Relaxed surfaces of Ag2Al5Zr (P4mm)

Miller indices refer to the conventional cell with roughly a = 4.0 Å, c = 16.5 Å. A slab's termination, or an adsorbate's site, needn't be the most stable one. Unless it was free, the lattice is the bulk crystal's, which may come from another functional.

A (001) slab (4 Ag, 10 Al and 2 Zr atoms), relaxed in r2SCAN with the first 8 atoms held:
16
Lattice="4.0437 0 0 0 4.0437 0 0 0 29.2727" pbc="T T F"
Ag 0 0 6.337
Ag 2.022 2.022 6.355
Al 2.022 0 8.191
Al 0 2.022 8.191
Al 2.022 2.022 10.239
Zr 0 0 10.37
Al 2.022 0 12.386
Al 0 2.022 12.386
Zr 0 0 14.429
Al 2.022 2.022 14.481
Al 2.022 0 16.591
Al 0 2.022 16.591
Al 2.022 2.022 18.537
Al 0 0 18.606
Ag 2.022 0 20.457
Ag 0 2.022 20.457

A (001) slab with F added as an adsorbate (16 Ag, 40 Al, 1 F and 8 Zr atoms), relaxed in r2SCAN with the first 32 atoms held:
65
Lattice="8.0873 0 0 0 8.0873 0 0 0 29.2727" pbc="T T F"
Ag 0 0 6.337
Ag 4.044 0 6.337
Ag 0 4.044 6.337
Ag 4.044 4.044 6.337
Ag 2.022 2.022 6.355
Ag 6.066 2.022 6.355
Ag 2.022 6.066 6.355
Ag 6.066 6.066 6.355
Al 2.022 0 8.191
Al 6.066 0 8.191
Al 0 2.022 8.191
Al 4.044 2.022 8.191
Al 2.022 4.044 8.191
Al 6.066 4.044 8.191
Al 0 6.066 8.191
Al 4.044 6.066 8.191
Al 2.022 2.022 10.239
Al 6.066 2.022 10.239
Al 2.022 6.066 10.239
Al 6.066 6.066 10.239
Zr 0 0 10.37
Zr 4.044 0 10.37
Zr 0 4.044 10.37
Zr 4.044 4.044 10.37
Al 2.022 0 12.386
Al 6.066 0 12.386
Al 0 2.022 12.386
Al 4.044 2.022 12.386
Al 2.022 4.044 12.386
Al 6.066 4.044 12.386
Al 0 6.066 12.386
Al 4.044 6.066 12.386
Zr 0 0 14.431
Zr 4.044 0 14.435
Zr 0 4.044 14.435
Zr 4.044 4.044 14.422
Al 2.024 2.024 14.469
Al 6.064 2.024 14.469
Al 2.024 6.064 14.469
Al 6.064 6.064 14.469
Al 2.045 0 16.567
Al 6.042 0 16.567
Al 0 2.045 16.567
Al 4.044 2.015 16.58
Al 2.015 4.044 16.58
Al 6.073 4.044 16.58
Al 0 6.042 16.567
Al 4.044 6.073 16.58
Al 0 0 18.468
Al 2.009 2.009 18.507
Al 6.078 2.009 18.507
Al 4.044 4.044 18.504
Al 2.009 6.078 18.507
Al 6.078 6.078 18.507
Al 4.044 0 18.594
Al 0 4.044 18.594
Ag 2.083 0 20.431
Ag 6.005 0 20.431
Ag 0 2.083 20.431
Ag 4.044 2.052 20.414
Ag 2.052 4.044 20.414
Ag 6.035 4.044 20.414
Ag 0 6.005 20.431
Ag 4.044 6.035 20.414
F 0 0 21.71

A (001) slab with F added as an adsorbate (16 Ag, 40 Al, 1 F and 8 Zr atoms), relaxed in r2SCAN with the first 32 atoms held:
65
Lattice="8.0873 0 0 0 8.0873 0 0 0 29.2727" pbc="T T F"
Ag 2.022 0 6.326
Ag 6.066 0 6.326
Ag 0 2.022 6.326
Ag 4.044 2.022 6.326
Ag 2.022 4.044 6.326
Ag 6.066 4.044 6.326
Ag 0 6.066 6.326
Ag 4.044 6.066 6.326
Al 0 0 8.182
Al 4.044 0 8.182
Al 2.022 2.022 8.249
Al 6.066 2.022 8.249
Al 0 4.044 8.182
Al 4.044 4.044 8.182
Al 2.022 6.066 8.249
Al 6.066 6.066 8.249
Al 2.022 0 10.197
Al 6.066 0 10.197
Al 0 2.022 10.197
Al 4.044 2.022 10.197
Al 2.022 4.044 10.197
Al 6.066 4.044 10.197
Al 0 6.066 10.197
Al 4.044 6.066 10.197
Al 2.022 2.022 12.288
Al 6.066 2.022 12.288
Al 2.022 6.066 12.288
Al 6.066 6.066 12.288
Zr 0 0 12.36
Zr 4.044 0 12.36
Zr 0 4.044 12.36
Zr 4.044 4.044 12.36
Al 0 2.022 14.391
Al 4.044 2.022 14.404
Al 2.026 4.045 14.397
Al 6.061 4.045 14.397
Al 0 6.066 14.389
Al 4.044 6.066 14.402
Al 2.026 8.086 14.397
Al 6.061 8.086 14.397
Zr 0 0.008 16.4
Zr 0 4.036 16.4
Zr 4.044 4.047 16.445
Zr 4.044 8.084 16.445
Al 2.012 6.066 16.535
Al 6.075 6.066 16.535
Al 2.017 2.022 16.573
Al 6.07 2.022 16.573
Al 0 6.066 18.549
Al 0 2.022 18.625
Al 4.044 2.022 18.596
Al 1.99 4.05 18.607
Al 6.097 4.05 18.607
Al 4.044 6.066 18.623
Al 1.99 8.081 18.607
Al 6.097 8.081 18.607
Ag 4.044 0 20.434
Ag 2.05 2.022 20.425
Ag 6.038 2.022 20.425
Ag 4.044 4.044 20.434
Ag 2.04 6.066 20.446
Ag 6.047 6.066 20.446
Ag 0 0.051 20.507
Ag 0 3.993 20.507
F 0 6.066 21.839

A (001) slab with F added as an adsorbate (16 Ag, 40 Al, 1 F and 8 Zr atoms), relaxed in r2SCAN with the first 32 atoms held:
65
Lattice="8.0873 0 0 0 8.0873 0 0 0 29.2727" pbc="T T F"
Ag 0 0 6.337
Ag 4.044 0 6.337
Ag 0 4.044 6.337
Ag 4.044 4.044 6.337
Ag 2.022 2.022 6.355
Ag 6.066 2.022 6.355
Ag 2.022 6.066 6.355
Ag 6.066 6.066 6.355
Al 2.022 0 8.191
Al 6.066 0 8.191
Al 0 2.022 8.191
Al 4.044 2.022 8.191
Al 2.022 4.044 8.191
Al 6.066 4.044 8.191
Al 0 6.066 8.191
Al 4.044 6.066 8.191
Al 2.022 2.022 10.239
Al 6.066 2.022 10.239
Al 2.022 6.066 10.239
Al 6.066 6.066 10.239
Zr 0 0 10.37
Zr 4.044 0 10.37
Zr 0 4.044 10.37
Zr 4.044 4.044 10.37
Al 2.022 0 12.386
Al 6.066 0 12.386
Al 0 2.022 12.386
Al 4.044 2.022 12.386
Al 2.022 4.044 12.386
Al 6.066 4.044 12.386
Al 0 6.066 12.386
Al 4.044 6.066 12.386
Zr 4.051 0 14.423
Zr 8.08 0 14.423
Zr 0.005 4.044 14.442
Zr 4.039 4.044 14.442
Al 2.022 2.017 14.476
Al 6.066 2.027 14.47
Al 2.022 6.07 14.476
Al 6.066 6.061 14.47
Al 2.022 0 16.55
Al 6.066 0 16.582
Al 4.047 2.01 16.583
Al 8.084 2.01 16.583
Al 2.022 4.044 16.596
Al 6.066 4.044 16.571
Al 4.047 6.077 16.583
Al 8.084 6.077 16.583
Al 2.022 1.991 18.52
Al 6.066 2.028 18.506
Al 4.049 4.044 18.549
Al 8.082 4.044 18.549
Al 2.022 6.096 18.52
Al 6.066 6.06 18.506
Al 0.024 0 18.565
Al 4.019 0 18.565
Ag 2.022 0 20.406
Ag 6.066 0 20.362
Ag 4.057 2.044 20.43
Ag 8.074 2.044 20.43
Ag 2.022 4.044 20.398
Ag 6.066 4.044 20.429
Ag 4.057 6.043 20.43
Ag 8.074 6.043 20.43
F 2.022 0 22.462
